Relaxed crystal structures

Nd2O2(O2) (C2/m), relaxed in r2SCAN+rVV10:
{"group": "C2/m", "cell": {"a": 6.691, "b": 4.031, "c": 6.489, "beta": 97.91}, "sites": [["Nd", "4i", 0.1986, 0, 0.2314], ["O", "4i", 0.1528, 0, 0.8582], ["O", "4i", 0.4228, 0, 0.573]]}

NdSiS3 (P21/c), relaxed in r2SCAN+rVV10:
{"group": "P2_1/c", "cell": {"a": 6.56, "b": 7.452, "c": 10.968, "beta": 124.04}, "sites": [["Nd", "4e", 0.2103, 0.1261, 0.2516], ["Si", "4e", 0.1471, 0.6035, 0.0684], ["S", "4e", 0.0684, 0.1824, 0.9312], ["S", "4e", 0.2901, 0.6861, 0.9456], ["S", "4e", 0.4087, 0.014, 0.7724]]}

NdSiSe3 (P21/c), relaxed in r2SCAN+rVV10:
{"group": "P2_1/c", "cell": {"a": 6.83, "b": 7.76, "c": 11.488, "beta": 124.04}, "sites": [["Nd", "4e", 0.2106, 0.1249, 0.2513], ["Si", "4e", 0.1421, 0.6002, 0.0659], ["Se", "4e", 0.0794, 0.1804, 0.934], ["Se", "4e", 0.2893, 0.6887, 0.9414], ["Se", "4e", 0.4117, 0.0193, 0.7751]]}

NdOSe (Cmce), relaxed in r2SCAN+rVV10:
{"group": "Cmce", "cell": {"a": 13.234, "b": 5.986, "c": 5.978}, "sites": [["Nd", "8d", 0.1673, 0, 0], ["O", "8e", 0.25, 0.2434, 0.25], ["Se", "8f", 0, 0.1404, 0.6411]]}
